Relaxed surfaces of Ti9Si5Te2 (P21/c)

Miller indices refer to the conventional cell with roughly a = 24.0 Å, b = 6.7 Å, c = 6.7 Å, beta = 100.5°. A slab's termination, or an adsorbate's site, needn't be the most stable one. Unless it was free, the lattice is the bulk crystal's, which may come from another functional.

A (12-1) slab (80 Si, 32 Te and 144 Ti atoms), relaxed in r2SCAN with the first 108 atoms held:
256
Lattice="14.9289 0 0 -2.0377 23.628 0 0 0 28.2749" pbc="T T F"
Ti 12.912 1.362 11.548
Si 1.633 10.269 11.6
Si 5.349 10.267 11.568
Ti 2.989 1.72 11.671
Si 0.569 0.648 11.818
Si 7.536 20.636 11.858
Si 11.314 20.64 11.949
Ti 9.444 4.96 11.993
Ti 3.496 15.34 11.993
Ti 9.481 1.388 12.149
Ti 3.432 11.987 12.123
Ti 3.493 8.632 12.268
Ti 4.956 20.685 12.284
Si 5.067 23.32 12.327
Te 4.997 17.809 12.397
Ti 0.01 15.361 12.482
Ti 9.92 15.363 12.498
Te 12.436 16.567 12.459
Si 11.273 3.259 12.597
Ti 9.957 12.006 12.595
Ti 12.435 13.674 12.569
Si 2.344 20.754 12.574
Si 7.597 3.263 12.709
Ti 12.435 10.344 12.714
Ti -0.016 12.012 12.688
Si -1.332 20.759 12.686
Te 12.434 7.45 12.824
Ti 0.021 8.654 12.786
Ti 9.931 8.656 12.801
Te 4.945 6.208 12.886
Si 4.874 0.698 12.956
Ti 4.985 3.332 12.999
Ti 6.448 15.386 13.016
Ti 0.46 22.629 13.134
Ti 6.509 12.03 13.16
Si 13.556 3.377 13.334
Ti 6.445 8.678 13.29
Ti 0.497 19.057 13.29
Si 2.405 3.381 13.425
Si 9.372 23.369 13.465
Ti 6.952 22.297 13.613
Si 4.592 13.75 13.715
Si 8.309 13.749 13.683
Ti 11.959 22.656 13.735
Si 8.31 10.363 13.834
Ti 9.432 20.749 13.761
Si 4.59 10.364 13.858
Te 1.979 16.631 13.93
Te 9.465 17.872 13.861
Ti 6.964 19.094 13.867
Ti 11.98 19.082 13.86
Ti 0.44 1.822 14.022
Ti 0.525 5.033 13.961
Ti 1.991 13.738 14.065
Ti 1.991 10.409 14.21
Te 2.002 7.516 14.345
Ti 3.457 19.114 14.314
Ti 3.542 22.325 14.253
Ti 6.93 5.065 14.415
Ti 11.946 5.053 14.408
Te 9.446 6.275 14.414
Si -0.608 13.783 14.416
Si 10.601 13.784 14.441
Ti 6.952 1.492 14.54
Ti 9.479 3.398 14.514
Si -0.611 10.397 14.56
Si 10.602 10.399 14.592
Ti 11.959 1.85 14.662
Si 9.539 0.778 14.81
Si 1.577 20.766 14.85
Si 5.355 20.77 14.941
Ti 3.485 5.09 14.985
Ti 12.465 15.469 14.985
Ti 3.522 1.518 15.141
Ti 12.401 12.117 15.115
Ti 12.462 8.761 15.259
Ti -1.003 20.815 15.276
Si -0.892 23.449 15.319
Te -0.963 17.939 15.389
Ti 3.96 15.493 15.489
Ti 8.979 15.491 15.474
Te 6.476 16.697 15.451
Si 5.313 3.388 15.589
Ti 3.998 12.135 15.587
Ti 6.476 13.803 15.561
Si 11.314 20.884 15.566
Si 1.637 3.393 15.7
Ti 6.475 10.474 15.706
Ti 8.953 12.141 15.68
Si 7.638 20.888 15.678
Te 6.475 7.58 15.816
Ti 3.972 8.786 15.793
Ti 8.991 8.784 15.777
Si 13.843 0.827 15.948
Te 13.914 6.338 15.878
Ti 13.954 3.462 15.991
Ti 0.488 15.515 16.007
Ti 9.429 22.759 16.126
Ti 0.55 12.16 16.152
Si 7.596 3.507 16.326
Ti 0.486 8.807 16.282
Ti 9.466 19.187 16.281
Si 11.374 3.511 16.416
Si 3.412 23.499 16.457
Ti 0.992 22.427 16.604
Si 2.349 13.878 16.675
Si 13.561 13.88 16.706
Ti 5.999 22.785 16.727
Si 10.37 3.121 7.361
Si 14.323 2.966 7.548
Te 6.549 5.788 7.89
Te 14.182 7.182 7.932
Ti 12.422 4.571 7.998
Ti 12.254 1.657 8.104
Ti 13.92 9.87 8.405
Si 7.561 13.506 8.443
Si 11.339 13.49 8.54
Ti 6.481 3.015 8.644
Ti 8.893 4.656 8.582
Si 7.519 10.153 8.601
Si 11.39 10.201 8.582
Ti 8.827 1.504 8.75
Ti 4.102 5.011 8.796
Si 6.526 0.183 8.929
Ti 9.466 15.056 9.021
Te 11.214 17.71 8.987
Ti 4.133 1.137 9.077
Ti 0.399 4.782 9.056
Te 3.651 16.312 9.098
Ti 9.43 8.701 9.249
Ti 9.383 11.857 9.189
Te 3.444 7.614 9.298
Si 11.083 23.269 9.333
Ti 0.43 1.352 9.368
Si 2.361 3.166 9.515
Ti 10.876 20.445 9.461
Ti 6.015 15.041 9.573
Si 8.293 20.606 9.617
Te 10.891 6.159 9.674
Ti 1.071 11.902 9.718
Ti 3.464 13.461 9.688
Si 4.457 20.876 9.684
Si 13.506 3.132 9.784
Ti 6.006 8.599 9.81
Ti 3.448 10.346 9.785
Ti 6.04 11.89 9.771
Ti 1.173 15.329 9.795
Ti 0.911 8.491 9.896
Si 10.769 0.548 9.968
Ti 10.915 3.204 10.061
Ti 12.35 15.274 10.066
Ti 12.499 8.493 10.244
Ti 12.493 11.929 10.246
Ti 6.245 19.203 10.227
Te 0.489 17.967 10.34
Ti 6.455 22.479 10.308
Si 0.352 23.164 10.302
Si 4.603 3.241 10.405
Si 8.327 3.195 10.467
Si -0.616 13.69 10.624
Te 7.901 16.6 10.722
Ti 12.874 22.138 10.653
Ti 6.429 4.914 10.808
Si -0.653 10.24 10.847
Si 10.55 13.614 10.763
Ti 3.085 19.083 10.809
Ti 0.487 20.662 10.85
Si 10.613 10.235 10.871
Ti 2.932 22.601 10.899
Ti 12.905 18.936 10.982
Ti 6.37 1.666 11.051
Ti 7.965 13.615 11.111
Ti 7.979 10.302 11.244
Te 7.95 7.375 11.272
Ti 9.52 18.93 11.273
Ti 9.519 22.197 11.276
Ti 3.015 4.957 11.36
Ti 12.861 4.957 11.42
Te 0.484 6.159 11.405
Ti 0.497 3.276 11.515
Si 1.646 13.641 11.515
Si 5.346 13.629 11.453
Si 2.336 10.506 16.76
Si 13.564 10.519 16.821
Ti 3.484 20.871 16.759
Te 3.498 17.989 16.87
Ti 0.966 19.19 16.915
Ti 6.05 19.191 16.854
Ti 9.391 1.95 16.998
Ti 9.391 5.217 17.002
Ti 10.931 13.845 17.031
Te 10.96 16.772 17.003
Ti 10.946 10.532 17.164
Ti 12.54 22.481 17.224
Ti 6.006 5.211 17.293
Ti 1.049 1.547 17.376
Ti 3.495 3.485 17.425
Si 4.635 13.907 17.428
Si 8.298 13.912 17.404
Ti 0.896 5.064 17.466
Si 8.36 10.533 17.512
Ti 12.482 19.233 17.467
Ti 6.036 2.009 17.622
Te 11.01 7.547 17.553
Si 4.597 10.457 17.651
Si 10.583 20.952 17.808
Te 3.493 6.18 17.935
Si -0.622 20.906 17.87
Si 3.63 0.983 17.973
Ti 12.456 1.668 17.967
Ti 12.665 4.944 18.048
Ti 6.418 12.218 18.029
Ti 6.411 15.654 18.031
Ti 6.56 8.873 18.209
Ti 7.996 20.943 18.214
Si 8.142 23.599 18.307
Ti 3.07 15.657 18.379
Ti 2.809 8.818 18.48
Ti 12.87 12.257 18.504
Ti 0.534 13.802 18.489
Ti 12.904 15.548 18.465
Si 5.405 21.015 18.491
Si 14.453 3.271 18.591
Ti 0.517 10.686 18.587
Ti 2.911 12.245 18.557
Te 8.02 17.988 18.601
Si 10.618 3.541 18.658
Ti 12.896 9.107 18.702
Ti 8.035 3.702 18.814
Si 1.621 20.981 18.76
Si 7.827 0.878 18.942
Ti 3.552 22.795 18.907
Ti 9.481 15.446 19.026
Te 0.537 16.533 18.976
Ti 9.528 12.29 19.086
Te 0.331 7.835 19.177
Ti 3.583 19.365 19.219
Ti -0.152 23.01 19.197
Si 14.422 0.336 19.346
Te 7.696 6.437 19.288
Ti 9.444 9.091 19.254
Ti -0.12 19.136 19.479
Ti 10.083 22.643 19.525
Ti 12.43 21.132 19.631
Si 7.571 10.658 19.735
Si 7.52 13.946 19.693
Si 11.391 13.994 19.674
Ti 10.017 19.491 19.693
Si 11.35 10.641 19.832
Ti 4.99 14.277 19.87
Ti 6.657 22.49 20.171
Te 4.728 16.965 20.343
Ti 6.489 19.576 20.277
Te 12.361 18.36 20.385
Si 4.588 21.181 20.727
Si 8.54 21.026 20.914

A (011) slab (60 Si, 24 Te and 108 Ti atoms), relaxed in r2SCAN with the first 98 atoms held:
192
Lattice="9.456 0 0 3.096 23.81 0 0 0 30.1225" pbc="T T F"
Ti 9.438 8.58 11.515
Ti 3.106 8.576 11.55
Ti 3.873 4.85 11.83
Si 5.07 10.223 11.761
Si 7.484 10.227 11.756
Si 3.852 20.641 11.92
Si 8.7 3.169 12.037
Ti 3.172 11.903 11.983
Ti 9.38 11.907 11.974
Ti 8.679 18.96 12.127
Si 5.068 13.583 12.201
Si 7.482 13.587 12.196
Ti 3.114 15.231 12.442
Ti 9.446 15.234 12.407
Ti 8.668 22.5 12.629
Te 6.277 17.664 12.71
Te 11.031 17.661 12.736
Ti 7.003 1.453 12.945
Ti 0.82 1.093 12.97
Si 1.549 10.066 12.953
Si 2.687 2.936 13.147
Si 5.088 3.024 13.138
Ti 6.309 8.372 13.092
Ti 6.254 20.513 13.121
Ti 10.997 20.511 13.135
Si 6.139 23.141 13.312
Ti 0.785 4.637 13.449
Ti 7.109 4.629 13.412
Si 11.008 13.426 13.398
Ti 6.289 11.694 13.589
Si 11.151 23.104 13.592
Te 3.918 7.075 13.712
Te 8.666 7.072 13.731
Ti 3.924 18.763 13.711
Ti 6.294 15.029 13.962
Ti 3.876 21.96 14.026
Ti 3.924 9.944 14.105
Ti 8.652 9.944 14.105
Si 8.612 20.423 14.239
Si 8.692 2.77 14.406
Ti 3.924 13.248 14.54
Ti 8.652 13.248 14.54
Ti 3.972 1.232 14.619
Ti 1.553 8.164 14.683
Ti 3.923 4.429 14.934
Te 3.929 16.117 14.932
Te 8.638 16.12 14.913
Si 6.152 0.088 15.053
Ti 1.559 11.498 15.056
Si 6.295 9.766 15.247
Ti 7.062 18.555 15.196
Ti 10.195 18.563 15.232
Si 1.708 0.051 15.333
Ti 1.594 2.679 15.524
Ti 6.307 2.681 15.509
Si 2.76 20.168 15.506
Si 5.16 20.257 15.498
Ti 10.994 14.821 15.552
Si 6.298 13.126 15.692
Ti 10.3 21.74 15.699
Ti 7.027 22.099 15.674
Te 1.57 5.528 15.934
Te 6.273 5.531 15.909
Ti 8.635 0.692 16.015
Ti 4.733 7.962 16.202
Ti 7.858 7.959 16.238
Si 2.78 9.609 16.443
Si 9.821 9.605 16.449
Ti 8.624 4.232 16.518
Si 8.604 20.023 16.607
Si 3.995 2.551 16.725
Ti 4.676 11.289 16.661
Ti 7.923 11.286 16.67
Ti 3.975 18.342 16.814
Si 2.778 12.969 16.883
Si 9.819 12.966 16.889
Ti 4.741 14.616 17.094
Ti 7.866 14.613 17.13
Ti 3.964 21.882 17.317
Te 6.326 17.043 17.423
Te 11.029 17.046 17.398
Ti 2.299 0.835 17.632
Si 6.301 9.448 17.64
Ti 5.572 0.475 17.657
Si 7.439 2.318 17.834
Si 0.383 2.406 17.825
Ti 1.605 7.754 17.78
Ti 6.292 19.893 17.823
Ti 11.005 19.895 17.808
Si 10.891 22.523 17.999
Ti 2.404 4.012 18.099
Ti 5.537 4.019 18.136
Si 6.304 12.808 18.085
Ti 1.584 11.076 18.276
Si 6.447 22.486 18.279
Te 3.961 6.455 18.419
Te 8.67 6.457 18.4
Ti 8.676 18.146 18.398
Te 6.541 18.851 7.194
Si 3.986 3.63 7.46
Te 10.819 18.462 7.678
Ti 3.998 18.938 8.14
Ti 2.166 2.156 8.427
Si 7.38 3.67 8.506
Si 9.759 3.795 8.465
Ti 10.989 21.143 8.525
Ti 3.742 23.27 8.497
Ti 5.534 1.784 8.565
Te 4.023 7.827 8.558
Ti 1.591 9.138 8.633
Ti 6.228 21.132 8.586
Si 10.649 23.674 8.552
Te 8.586 7.923 8.704
Ti 2.456 5.166 8.755
Ti 5.423 5.2 8.831
Si 6.395 23.753 8.802
Ti 1.584 12.118 8.986
Ti 8.644 19.423 9.094
Ti 8.525 22.527 9.421
Ti 3.882 10.61 9.507
Ti 8.699 10.679 9.512
Si 3.867 21.017 9.524
Te 4.179 16.624 9.609
Te 8.299 16.6 9.708
Ti 8.638 1.843 9.8
Si 3.936 3.365 9.816
Ti 8.641 13.813 9.947
Ti 3.923 13.823 9.952
Ti 6.303 8.716 10.074
Ti 8.614 5.172 10.243
Ti 10.924 16.316 10.205
Ti 6.271 12.135 10.422
Si 1.373 0.788 10.493
Ti 5.459 19.162 10.456
Ti 11.767 19.176 10.473
Si 6.405 0.62 10.717
Si 1.561 10.392 10.651
Si 7.422 20.776 10.836
Si 9.872 20.872 10.819
Ti 6.289 3.305 10.894
Ti 1.551 3.351 10.871
Si 11.012 13.823 10.919
Ti 6.238 15.424 11.002
Ti 5.508 22.381 11.025
Ti 11.731 22.709 11.023
Te 1.54 6.214 11.142
Te 6.242 6.184 11.242
Ti 3.891 1.296 11.376
Ti 3.935 9.327 18.776
Ti 8.653 9.328 18.771
Ti 11.005 14.407 18.765
Si 3.917 19.832 18.865
Ti 8.649 21.392 18.869
Si 3.976 2.23 19.153
Ti 3.929 12.638 19.223
Ti 8.66 12.616 19.22
Ti 8.785 0.676 19.259
Ti 6.277 7.445 19.433
Ti 8.679 3.832 19.528
Ti 6.275 10.832 19.774
Ti 2.387 18.05 19.838
Si 1.549 9.155 19.897
Te 8.583 15.564 19.861
Ti 5.463 18.062 19.884
Si 4.571 23.333 19.938
Te 3.949 15.597 19.951
Ti 6.336 2.103 20.125
Ti 1.589 2.205 20.08
Ti 11.785 21.422 20.139
Si 9.75 23.366 20.134
Ti 6.266 14.082 20.207
Si 7.544 19.477 20.229
Si 9.91 19.583 20.193
Ti 7.227 23.804 20.224
Si 11.022 12.406 20.345
Ti 5.652 21.074 20.287
Ti 4.016 4.455 20.351
Ti 3.072 7.401 20.88
Ti 9.436 7.389 20.876
Te 6.578 4.736 21.144
Si 5.095 8.89 21.142
Si 7.462 8.919 21.135
Te 1.428 4.837 21.204
Si 3.872 19.55 21.217
Ti 3.215 10.598 21.3
Ti 9.349 10.61 21.289
Si 5.117 12.284 21.616
Si 7.451 12.294 21.612
Ti 9.421 13.738 21.697
Ti 3.144 13.708 21.756
Si 1.526 8.846 22.24
Si 10.995 12.07 22.699

A (021) slab (80 Si, 32 Te and 144 Ti atoms), relaxed in r2SCAN with the first 112 atoms held:
256
Lattice="14.9289 0 0 3.922 23.688 0 0 0 28.3251" pbc="T T F"
Ti 3.921 4.732 11.62
Ti 8.936 4.721 11.612
Si 5.3 10.061 11.713
Si 16.509 10.059 11.737
Te 6.436 5.932 11.772
Si 14.264 20.528 11.776
Ti 0.512 1.121 11.892
Te 13.922 7.172 11.86
Si 10.588 20.518 11.887
Si 16.986 23.104 11.854
Si 5.299 13.438 11.991
Si 16.511 13.436 12.022
Ti 13.91 10.059 12.091
Ti 15.404 4.685 12.189
Ti 12.416 18.754 12.271
Si 11.309 10.003 12.438
Ti 13.91 13.38 12.368
Si 7.592 10 12.469
Si 10.834 0.335 12.606
Si 2.304 2.92 12.573
Te 13.898 16.267 12.6
Ti 12.379 22.318 12.568
Si 13.556 2.911 12.684
Si 7.591 13.378 12.747
Si 11.311 13.38 12.723
Te 6.455 17.507 12.688
Ti 3.955 18.718 12.848
Ti 8.971 18.707 12.84
Ti 9.453 8.292 12.925
Ti 10.944 2.943 12.981
Ti 6.422 20.373 12.952
Ti 3.942 21.927 13
Si 6.362 23.009 12.99
Te 10.904 5.81 13.232
Ti 9.391 11.639 13.205
Ti 8.949 22.268 13.167
Si 4.587 2.945 13.319
Te 3.465 7.05 13.328
Ti 15.376 18.681 13.294
Si 8.365 2.938 13.409
Ti 5.981 8.249 13.441
Ti 15.891 8.249 13.457
Ti 9.456 14.981 13.5
Ti 3.466 9.934 13.584
Ti 15.461 21.874 13.64
Ti 15.917 11.598 13.675
Ti 6.399 1.316 13.805
Ti 5.943 11.592 13.769
Ti 12.405 8.209 13.945
Ti 3.466 13.255 13.861
Ti 5.97 14.94 13.988
Ti 15.879 14.941 14.003
Si 13.496 20.252 14.035
Te 3.466 16.14 14.117
Si 17.274 20.245 14.126
Ti 6.484 4.509 14.15
Ti 12.469 11.551 14.239
Te 10.956 17.379 14.212
Ti 12.912 0.922 14.277
Ti 2.989 1.263 14.444
Si 0.569 0.18 14.455
Ti 0.51 2.817 14.492
Ti 12.408 14.898 14.52
Ti 10.916 20.247 14.463
Ti 2.977 4.472 14.596
Ti 12.89 4.483 14.605
Si 10.55 9.809 14.722
Si 14.269 9.812 14.697
Te 15.405 5.683 14.756
Te 7.962 6.923 14.844
Si 8.304 20.278 14.76
Si 11.027 22.855 14.838
Ti 9.481 0.872 14.876
Si 4.628 20.269 14.871
Si 10.552 13.187 15.006
Si 14.268 13.189 14.975
Ti 7.95 9.81 15.076
Ti 9.444 4.436 15.173
Ti 6.457 18.505 15.255
Si 5.349 9.754 15.422
Ti 7.951 13.131 15.353
Si 1.633 9.751 15.453
Si 4.874 0.086 15.59
Si 11.273 2.671 15.557
Te 7.939 16.017 15.584
Ti 6.42 22.068 15.552
Si 7.597 2.662 15.668
Si 5.351 13.131 15.707
Si 16.56 13.129 15.732
Te 15.424 17.258 15.672
Ti 12.924 18.469 15.833
Ti 17.94 18.457 15.824
Ti 3.493 8.043 15.909
Ti 15.391 20.124 15.937
Ti 4.985 2.694 15.965
Ti 12.911 21.678 15.985
Si 15.332 22.76 15.974
Te 4.945 5.561 16.216
Ti 3.432 11.39 16.19
Ti 17.918 22.018 16.151
Si 13.556 2.696 16.303
Te 12.434 6.801 16.312
Ti 9.416 18.432 16.278
Si 2.405 2.688 16.393
Ti 9.931 8 16.441
Ti 14.95 8 16.426
Ti 3.496 14.732 16.484
Ti 12.435 9.685 16.568
Ti 9.502 21.625 16.624
Ti 9.957 11.349 16.66
Ti 0.44 1.067 16.789
Ti 14.913 11.343 16.753
Si 1.404 3.437 7.372
Si 5.359 3.246 7.55
Ti 3.282 1.885 7.925
Ti 3.464 4.787 8.201
Te 12.512 6.054 8.285
Te 5.196 7.471 8.482
Si 12.507 0.274 8.575
Ti 14.787 1.658 8.552
Ti 12.439 3.186 8.628
Ti 7.948 20.691 8.672
Ti 10.114 1.25 8.824
Ti 14.855 4.812 8.776
Si 5.365 20.739 8.825
Si 16.433 21.135 8.899
Si 8.079 23.432 8.92
Ti 10.056 5.139 9.042
Ti 6.387 1.404 9.168
Te 5.226 16.453 9.199
Ti 3.265 19.394 9.215
Ti 6.332 4.879 9.271
Ti 4.956 10.194 9.258
Te 12.57 17.923 9.378
Si 8.311 3.22 9.502
Si 13.426 10.237 9.472
Si 2.35 10.291 9.474
Ti 4.946 13.692 9.546
Si 1.803 0.554 9.637
Si 4.533 3.114 9.785
Te 9.384 7.663 9.846
Si 2.344 13.584 9.752
Si 13.433 13.637 9.753
Ti 14.989 19.302 9.785
Ti 18.453 22.528 9.772
Si 12.273 23.184 9.811
Ti 15.336 8.715 9.942
Ti 9.97 18.941 10.023
Ti 12.396 20.649 10.046
Ti 1.945 3.177 10.056
Te 1.92 6.162 10.054
Ti 9.88 22.123 10.064
Ti 15.283 11.884 10.258
Ti 6.501 18.852 10.275
Si 10.553 3.181 10.411
Ti 14.835 22.573 10.356
Si 14.286 3.126 10.456
Ti 11.95 8.518 10.506
Ti 15.34 15.072 10.481
Ti 6.867 8.441 10.568
Te 9.377 16.237 10.649
Ti 9.406 10.303 10.681
Ti 6.909 11.849 10.737
Ti 6.53 22.115 10.681
Ti 12.327 1.537 10.836
Ti 11.97 11.839 10.849
Ti 3.527 8.43 10.875
Ti 9.407 13.415 10.934
Te 16.869 17.598 10.912
Ti 12.393 4.787 11.023
Ti 11.949 15.167 11.039
Ti 6.878 15.208 11.126
Si 4.588 20.463 11.067
Si 8.292 20.451 11.149
Ti 3.524 11.798 11.26
Ti 3.924 1.142 11.351
Ti 8.929 1.48 11.425
Si 6.522 0.376 11.534
Ti 6.454 3.047 11.51
Ti 3.518 15.186 11.451
Ti 16.901 20.495 11.495
Ti 12.409 12.999 16.86
Ti 9.859 14.696 17.042
Ti 14.959 14.707 16.993
Si 7.569 19.998 17.03
Ti 7.007 0.606 17.098
Ti 6.465 7.925 17.059
Te 12.395 15.874 17.07
Si 11.297 19.942 17.091
Ti 15.352 4.307 17.192
Ti 6.494 11.299 17.182
Te 5.016 17.101 17.238
Ti 12.007 1.039 17.407
Ti 9.456 2.532 17.393
Ti 4.994 20.008 17.388
Ti 11.962 4.262 17.48
Ti 6.856 4.091 17.635
Si 8.292 9.59 17.609
Ti 6.487 14.642 17.645
Si 13.516 23.665 17.625
Ti 3.492 0.654 17.702
Si 4.592 9.586 17.689
Si 17.306 20.01 17.697
Si 5.143 22.625 17.826
Si 8.287 12.894 17.915
Si 13.574 20.037 17.876
Te 2.039 6.555 18.028
Ti 1.966 9.562 18.023
Si 4.593 12.907 17.968
Ti 3.704 3.904 18.194
Te 9.447 5.151 18.236
Ti 16.893 12.891 18.297
Ti 15.362 18.281 18.334
Ti 15.512 21.763 18.335
Si 14.308 9.522 18.365
Si 5.488 2.17 18.519
Si 10.542 9.433 18.51
Si 1.658 2.44 18.625
Si 14.3 12.877 18.644
Ti 11.758 21.912 18.636
Si 17.736 23.425 18.575
Ti 12.118 18.075 18.66
Ti 7.077 18.155 18.683
Ti 14 2.572 18.798
Ti 12.514 7.778 18.844
Si 10.518 12.913 18.824
Te 16.954 15.857 18.768
Ti 9.425 19.96 18.822
Ti 7.091 21.515 18.895
Si 9.379 22.85 18.907
Ti 8.726 7.696 19.115
Ti 12.393 11.152 19.077
Ti 3.57 18.373 19.275
Ti 3.912 7.958 19.383
Ti 12.476 14.505 19.425
Te 9.608 17.226 19.423
Ti 6.474 9.533 19.461
Ti 3.693 21.235 19.527
Te 13.654 5.228 19.612
Ti 3.856 11.104 19.573
Ti 8.781 11.059 19.606
Te 6.262 6.62 19.744
Ti 6.462 12.642 19.731
Ti 8.74 14.602 19.652
Ti 15.375 7.849 19.903
Ti 3.916 14.25 19.898
Si 16.545 19.879 19.942
Si 5.632 19.693 20.027
Ti 15.452 11.063 20.161
Ti 15.373 14.281 20.438
Te 6.293 15.393 20.549
Te 13.797 16.823 20.497
Si 13.509 9.35 20.577
Si 2.345 9.325 20.684
Si 13.511 12.68 20.855
Si 2.35 12.689 20.956
